Relaxed structures from a DFT study of a C vacancy near the interface of SiO2 on the polar faces of 4H-SiC

They can include metastable forms and reference structures, such as a clean host or a free molecule. Learned potentials proposed many of the starting structures, and made any amorphous part.

A periodic cell (C90H8O63Si120, charge -1, net moment 1 μB), relaxed in HSE06:
281
Lattice="11.0972 0 0 -0.4268 11.089 0 -0.8096 0.6209 25.9901" pbc="T T T"
C 4.053 4.65 0.542
C 4.948 1.658 0.653
C 8.283 9.045 0.73
C 2.347 10.617 0.697
C 10.857 0.124 0.776
C 7.958 1.062 0.767
C 1.886 2.398 0.779
C 10.005 3.058 0.814
C 7.029 3.918 0.807
C 0.945 5.297 0.759
C 9.175 6.095 0.826
C 6.127 6.885 0.797
C 0.222 8.281 0.775
C 5.312 9.819 0.826
Si 2.092 8.723 1.047
Si 3.627 2.916 1.251
Si 5.725 5.146 1.333
Si 2.756 5.891 1.252
Si 7.034 10.331 1.302
Si 4.038 11.059 1.349
Si 1.482 0.66 1.37
Si 6.598 2.196 1.373
Si 0.605 3.584 1.402
Si 8.738 4.341 1.407
Si -0.216 6.604 1.446
Si 7.84 7.341 1.383
Si 10.025 9.492 1.375
Si 9.637 1.368 1.512
Si 4.797 8.094 1.451
C 1.96 8.774 3.142
C 3.631 2.895 3.181
C 5.734 5.111 3.232
C 2.764 5.817 3.197
C 7.05 10.313 3.218
C 4.047 11.035 3.241
C 1.487 0.659 3.255
C 9.613 1.387 3.346
C 6.601 2.156 3.259
C 0.629 3.604 3.282
C 8.746 4.363 3.281
C -0.205 6.573 3.301
C 7.893 7.325 3.264
C 4.913 8.074 3.317
C 10.024 9.517 3.258
Si 2.351 4.115 3.845
Si 1.525 7.083 3.836
Si 0.67 9.992 3.823
Si 6.179 0.427 3.866
Si 3.199 1.171 3.853
Si 0.227 1.884 3.919
Si 8.309 2.634 3.896
Si 5.316 3.387 3.861
Si 10.46 4.846 3.897
Si 7.447 5.599 3.87
Si 4.457 6.34 3.863
Si 9.603 7.803 3.892
Si 6.613 8.574 3.869
Si 3.611 9.299 3.859
Si 8.749 10.746 3.9
C 1.508 7.074 5.749
C 6.181 0.413 5.763
C 3.198 1.169 5.762
C 0.215 1.889 5.798
C 8.309 2.629 5.78
C 5.322 3.377 5.762
C 2.353 4.113 5.757
C 10.456 4.846 5.78
C 7.454 5.594 5.764
C 4.466 6.337 5.762
C 9.6 7.804 5.778
C 6.613 8.567 5.767
C 3.616 9.305 5.768
C 0.644 10.017 5.75
C 8.741 10.75 5.785
Si 1.496 0.655 6.388
Si 9.593 1.39 6.383
Si 6.596 2.133 6.38
Si 3.622 2.885 6.394
Si 0.651 3.62 6.383
Si 8.741 4.359 6.376
Si 5.741 5.107 6.372
Si 2.77 5.839 6.385
Si -0.198 6.577 6.367
Si 7.882 7.327 6.371
Si 4.897 8.069 6.373
Si 1.921 8.794 6.383
Si 10.034 9.528 6.386
Si 7.032 10.277 6.401
Si 4.047 11.021 6.389
C -0.2 6.578 8.249
C 7.875 7.329 8.248
C 1.49 0.663 8.288
C 9.588 1.388 8.26
C 6.592 2.123 8.267
C 3.625 2.88 8.295
C 0.653 3.623 8.264
C 8.742 4.353 8.258
C 5.738 5.108 8.256
C 2.767 5.838 8.288
C 4.897 8.063 8.273
C 1.917 8.794 8.282
C 10.026 9.533 8.279
C 7.027 10.281 8.295
C 4.046 11.019 8.291
Si 10.05 3.101 8.849
Si 7.002 3.854 8.839
Si 9.175 6.112 8.825
Si 7.886 0.916 8.916
Si 4.893 1.648 8.941
Si 1.919 2.395 8.921
Si 4.042 4.605 8.919
Si 1.062 5.342 8.91
Si 6.174 6.83 8.889
Si 3.198 7.563 8.914
Si 0.21 8.297 8.897
Si 8.31 9.045 8.899
Si 5.319 9.782 8.921
Si 2.342 10.518 8.911
Si -0.652 11.262 8.902
C 10.06 3.089 10.711
C 6.99 3.843 10.69
C 9.171 6.116 10.675
C 7.886 0.92 10.828
C 1.915 2.404 10.83
C 4.045 4.605 10.827
C 1.059 5.337 10.822
C 6.173 6.827 10.788
C 3.2 7.564 10.823
C 0.201 8.291 10.79
C 8.304 9.043 10.797
C 5.316 9.781 10.827
C 2.334 10.521 10.803
C -0.66 11.271 10.797
C 4.888 1.646 10.872
Si 8.74 4.35 11.09
Si 1.479 0.671 11.403
Si 5.778 5.089 11.387
Si -0.25 6.557 11.393
Si 7.89 7.296 11.383
Si 1.903 8.796 11.413
Si 10.021 9.539 11.39
Si 7.027 10.277 11.435
Si 9.595 1.421 11.45
Si 6.613 2.16 11.451
Si 3.607 2.897 11.498
Si 0.611 3.616 11.453
Si 2.771 5.839 11.451
Si 4.907 8.057 11.461
Si 4.028 10.994 11.477
C 8.744 4.333 12.814
C 1.48 0.673 13.262
C 5.823 5.077 13.269
C -0.281 6.526 13.295
C 7.906 7.264 13.279
C 1.881 8.791 13.289
C 10.021 9.553 13.26
C 7.023 10.276 13.325
C 9.588 1.448 13.428
C 6.625 2.172 13.385
C 0.568 3.62 13.407
C 2.788 5.854 13.357
C 4.922 8.05 13.404
C 4.021 10.974 13.4
C 3.585 2.917 13.462
Si 10.198 4.787 13.84
Si 7.644 5.431 13.788
Si 9.6 7.809 13.839
Si 8.361 2.877 13.871
Si 4.558 6.293 13.918
Si 1.425 7.067 13.889
Si 0.621 10.041 13.878
Si 8.733 10.77 13.922
Si 6.17 0.423 13.963
Si 3.164 1.142 13.958
Si 0.229 1.868 13.989
Si 5.352 3.41 13.958
Si 2.248 4.192 14.039
Si 6.667 8.521 13.951
Si 3.556 9.209 14.029
C 8.726 4.403 15.13
H 1.263 7.14 15.336
O 4.789 6.155 15.549
O 9.541 7.939 15.469
O 0.671 10.209 15.524
O 6.047 0.431 15.579
O 2.953 1.021 15.588
O 5.507 3.623 15.59
O 6.991 8.555 15.581
O 3.316 8.932 15.646
O 8.736 10.507 15.553
O 0.429 1.652 15.65
O 1.984 4.479 15.655
Si 8.485 8.997 16.112
Si 1.53 0.538 16.214
H 8.709 4.444 16.215
Si 5.174 4.906 16.515
Si 6.2 0.744 17.141
H 10.385 1.761 17.075
Si 2.387 5.128 17.092
O 2.428 6.742 17.084
Si 3.055 8.241 17.104
O 7.432 1.769 17.304
O 3.867 4.564 17.399
O 4.871 1.458 17.745
O 6.253 5.266 17.654
O 8.735 8.94 17.679
O 4.509 8.184 17.789
O 1.224 11.488 17.814
O 9.997 1.545 17.932
O 6.044 10.403 17.861
O 2.056 9.088 18.053
O 1.496 4.587 18.327
Si 8.585 2.153 18.367
O 8.689 3.775 18.487
Si 5.551 9.066 18.634
O 8.919 6.471 18.687
Si 8.36 7.977 18.915
Si 1.461 10.311 18.934
O 6.751 8.059 19.019
Si 4.528 2.207 19.146
Si 5.855 5.025 19.248
O 2.97 2.606 19.273
O 5.461 3.472 19.415
Si 8.672 5.066 19.468
O 0.039 10.02 19.629
Si 1.863 3.708 19.656
H 4.805 5.922 19.719
O 8.143 1.458 19.756
O 4.839 9.546 19.984
O 7.201 5.219 20.123
O 0.503 2.999 20.17
O 9.01 8.593 20.237
O 2.492 10.637 20.16
O 4.926 1.15 20.287
O 9.768 4.845 20.619
Si 4.04 10.749 20.684
Si 10.056 9.687 20.787
O 2.403 4.643 20.888
Si 8.639 1.162 21.261
Si -0.542 3.587 21.275
O 9.212 10.975 21.274
O 9.509 2.455 21.707
O 1.008 6.666 21.758
O -0.285 8.996 22.027
O 7.318 0.948 22.178
Si 1.611 5.224 22.193
O 4.537 10.659 22.22
O 0.371 4.189 22.478
Si 0.15 7.628 22.744
Si 5.601 11.563 23.068
O 9.93 6.784 23.21
O 2.46 5.429 23.543
O 5.166 1.62 23.768
O 1.093 7.966 23.991
O 2.296 10.292 24.098
O 8.79 4.496 24.155
O 9.669 2.053 24.33
O 4.246 3.808 24.295
O 4.925 6.182 24.289
O 6.169 10.768 24.336
O -0.031 11.384 24.313
O 2.604 1.768 24.356
O 6.503 8.354 24.352
O 8.687 10.395 24.363
Si 9.558 5.911 24.513
Si 3.637 5.237 24.648
O 3.687 8.303 24.702
Si 4.094 2.294 24.755
Si 1.491 11.471 24.839
Si 2.146 8.844 24.862
Si 7.27 9.726 24.878
Si 9.6 11.664 24.905
Si 5.156 7.637 24.956
Si 8.75 3.152 25.089
O -0.128 5.717 25.328
O 7.389 2.192 25.38
O 8.51 6.808 25.375
H 1 3.041 25.676
H 6.233 4.532 25.702
H -0.725 8.814 25.681
H 4.456 10.407 25.726

A periodic cell (C90H8O63Si120, charge -2), relaxed in HSE06:
281
Lattice="11.0972 0 0 -0.4268 11.089 0 -0.8096 0.6209 25.9901" pbc="T T T"
C 4.004 4.699 0.544
C 4.939 1.687 0.666
C 8.31 9.054 0.735
C 2.383 10.553 0.693
C 10.875 0.111 0.784
C 7.969 1.085 0.775
C 1.883 2.371 0.793
C 9.992 3.05 0.82
C 7.004 3.943 0.815
C 0.888 5.241 0.779
C 9.148 6.1 0.831
C 6.073 6.939 0.788
C 0.285 8.248 0.777
C 5.377 9.902 0.829
Si 2.315 8.464 1.012
Si 2.628 5.947 1.245
Si 3.61 2.942 1.252
Si 5.687 5.188 1.325
Si 7.075 10.361 1.308
Si 4.038 11.069 1.345
Si 1.521 0.605 1.366
Si 6.592 2.212 1.375
Si 0.589 3.549 1.41
Si 8.723 4.346 1.41
Si -0.229 6.599 1.445
Si 7.814 7.359 1.375
Si 4.767 8.233 1.442
Si 10.082 9.463 1.37
Si 9.652 1.361 1.515
C 3.627 2.9 3.188
C 5.724 5.125 3.231
C 2.752 5.819 3.213
C 1.959 8.763 3.232
C 7.062 10.321 3.229
C 4.048 11.037 3.249
C 1.496 0.645 3.263
C 6.6 2.162 3.265
C 0.626 3.596 3.293
C 8.74 4.363 3.287
C -0.208 6.568 3.31
C 7.888 7.329 3.264
C 4.917 8.095 3.324
C 10.036 9.511 3.264
C 9.618 1.385 3.353
Si 2.35 4.121 3.847
Si 4.445 6.358 3.85
Si 0.685 9.975 3.837
Si 6.179 0.428 3.864
Si 3.202 1.17 3.852
Si 0.236 1.874 3.919
Si 8.31 2.633 3.895
Si 5.311 3.397 3.856
Si 10.458 4.845 3.897
Si 7.44 5.605 3.864
Si 1.522 7.087 3.857
Si 9.604 7.801 3.889
Si 6.612 8.58 3.869
Si 3.6 9.299 3.874
Si 8.761 10.74 3.901
C 6.182 0.416 5.769
C 3.198 1.17 5.771
C 0.215 1.887 5.805
C 8.308 2.629 5.785
C 5.32 3.382 5.765
C 2.35 4.111 5.767
C 10.452 4.844 5.787
C 7.45 5.597 5.766
C 4.462 6.345 5.763
C 1.5 7.064 5.777
C 9.598 7.804 5.785
C 6.615 8.57 5.775
C 3.622 9.311 5.792
C 0.639 10.022 5.773
C 8.743 10.75 5.792
Si 1.495 0.654 6.393
Si 9.594 1.39 6.381
Si 6.594 2.136 6.377
Si 3.62 2.886 6.393
Si 0.649 3.619 6.383
Si 8.737 4.36 6.373
Si 5.735 5.114 6.367
Si 2.767 5.839 6.388
Si -0.202 6.575 6.373
Si 7.881 7.329 6.37
Si 4.897 8.073 6.375
Si 1.92 8.794 6.383
Si 10.034 9.528 6.39
Si 7.033 10.279 6.4
Si 4.048 11.023 6.393
C 1.489 0.666 8.299
C 9.586 1.389 8.265
C 6.59 2.126 8.271
C 3.623 2.882 8.302
C 0.651 3.623 8.271
C 8.738 4.355 8.263
C 5.735 5.11 8.26
C 2.767 5.838 8.298
C -0.206 6.577 8.261
C 7.872 7.329 8.254
C 4.896 8.064 8.283
C 1.915 8.795 8.292
C 10.022 9.532 8.29
C 7.025 10.282 8.301
C 4.045 11.023 8.302
Si 10.047 3.102 8.849
Si 6.998 3.856 8.838
Si 9.171 6.112 8.829
Si 7.883 0.918 8.916
Si 4.891 1.65 8.943
Si 1.918 2.396 8.922
Si 4.041 4.606 8.92
Si 1.06 5.343 8.911
Si 6.172 6.831 8.891
Si 3.196 7.564 8.916
Si 0.208 8.298 8.899
Si 8.307 9.045 8.901
Si 5.317 9.784 8.922
Si 2.34 10.519 8.914
Si -0.654 11.263 8.903
C 10.056 3.09 10.716
C 6.987 3.845 10.694
C 9.167 6.117 10.681
C 7.883 0.922 10.833
C 1.913 2.406 10.836
C 4.043 4.606 10.834
C 1.056 5.338 10.827
C 6.17 6.828 10.794
C 3.197 7.565 10.829
C 0.198 8.292 10.797
C 8.3 9.043 10.803
C 5.314 9.783 10.833
C 2.332 10.522 10.81
C -0.663 11.272 10.803
C 4.886 1.648 10.879
Si 8.736 4.351 11.091
Si 1.476 0.672 11.405
Si 5.775 5.09 11.389
Si -0.254 6.558 11.394
Si 7.886 7.296 11.384
Si 1.9 8.797 11.415
Si 10.018 9.54 11.391
Si 7.024 10.278 11.436
Si 9.592 1.423 11.45
Si 6.61 2.162 11.452
Si 3.605 2.898 11.499
Si 0.607 3.617 11.454
Si 2.768 5.841 11.452
Si 4.903 8.058 11.461
Si 4.025 10.995 11.478
C 8.74 4.333 12.817
C 1.476 0.674 13.267
C 5.819 5.078 13.274
C -0.285 6.527 13.299
C 7.902 7.265 13.283
C 1.877 8.793 13.293
C 10.017 9.555 13.264
C 7.02 10.277 13.328
C 9.584 1.449 13.433
C 6.622 2.174 13.39
C 0.564 3.621 13.411
C 2.784 5.855 13.361
C 4.917 8.052 13.408
C 4.018 10.976 13.405
C 3.582 2.918 13.467
Si 10.195 4.788 13.842
Si 7.64 5.432 13.79
Si 9.596 7.81 13.84
Si 8.357 2.877 13.874
Si 4.554 6.295 13.92
Si 1.421 7.068 13.89
Si 0.617 10.042 13.88
Si 8.729 10.771 13.924
Si 6.167 0.424 13.964
Si 3.16 1.143 13.96
Si 0.225 1.869 13.991
Si 5.348 3.411 13.961
Si 2.244 4.193 14.039
Si 6.662 8.522 13.951
Si 3.552 9.211 14.031
C 8.721 4.403 15.133
H 1.259 7.141 15.337
O 9.536 7.939 15.472
O 0.665 10.21 15.527
O 6.05 0.428 15.582
O 2.949 1.022 15.592
O 5.502 3.626 15.594
O 4.784 6.159 15.552
O 6.984 8.555 15.583
O 8.731 10.507 15.556
O 0.424 1.653 15.654
O 1.98 4.48 15.657
O 3.309 8.937 15.65
Si 8.478 8.996 16.112
Si 1.525 0.539 16.216
H 8.705 4.444 16.218
Si 5.168 4.911 16.517
Si 6.196 0.745 17.142
H 10.376 1.761 17.077
Si 2.38 5.131 17.093
O 2.419 6.746 17.085
Si 3.044 8.245 17.107
O 7.429 1.768 17.311
O 3.861 4.571 17.401
O 4.864 1.464 17.733
O 6.247 5.27 17.657
O 8.721 8.935 17.679
O 4.497 8.188 17.793
O 1.218 11.489 17.816
O 9.99 1.545 17.934
O 6.033 10.405 17.869
O 2.044 9.09 18.056
O 1.486 4.589 18.322
Si 8.581 2.155 18.376
O 8.684 3.778 18.488
Si 5.536 9.068 18.642
O 8.907 6.471 18.695
Si 8.345 7.976 18.916
Si 1.449 10.314 18.94
O 6.735 8.056 19.017
Si 4.516 2.207 19.136
O 2.958 2.602 19.252
Si 5.847 5.025 19.25
O 5.448 3.474 19.408
Si 8.666 5.064 19.476
O 0.022 10.026 19.623
Si 1.856 3.706 19.651
H 4.799 5.924 19.722
O 8.138 1.466 19.764
O 4.823 9.546 19.99
O 7.193 5.213 20.127
O 0.494 3.001 20.162
O 8.987 8.603 20.232
O 2.482 10.639 20.163
O 4.915 1.149 20.271
O 9.762 4.839 20.625
Si 4.03 10.755 20.694
Si 10.042 9.689 20.786
O 2.412 4.632 20.876
Si 8.632 1.167 21.274
Si -0.539 3.586 21.283
O 9.199 10.977 21.271
O 9.511 2.455 21.712
O 0.976 6.636 21.704
O -0.299 8.98 22.006
O 7.307 0.966 22.181
Si 1.619 5.225 22.181
O 4.537 10.681 22.22
O 0.388 4.177 22.475
Si 0.155 7.612 22.717
Si 5.6 11.571 23.089
O 9.94 6.777 23.214
O 2.481 5.458 23.512
O 5.17 1.626 23.795
O 1.162 7.956 23.894
O 2.296 10.295 24.045
O 8.795 4.487 24.148
O 9.672 2.045 24.34
O 4.208 3.811 24.296
O 4.949 6.16 24.324
O 6.186 10.749 24.323
O -0.018 11.383 24.314
O 2.605 1.751 24.364
O 6.558 8.336 24.357
O 8.702 10.397 24.358
Si 9.559 5.903 24.52
O 3.779 8.343 24.503
Si 3.627 5.251 24.659
Si 4.078 2.299 24.773
Si 2.227 8.824 24.777
Si 5.178 7.649 24.932
Si 7.296 9.721 24.885
Si 1.506 11.439 24.857
Si 9.621 11.658 24.917
Si 8.753 3.148 25.094
O -0.13 5.708 25.327
O 7.386 2.2 25.381
O 8.505 6.789 25.38
H 0.999 3.016 25.689
H 6.22 4.548 25.71
H -0.669 8.793 25.681
H 4.502 10.462 25.731
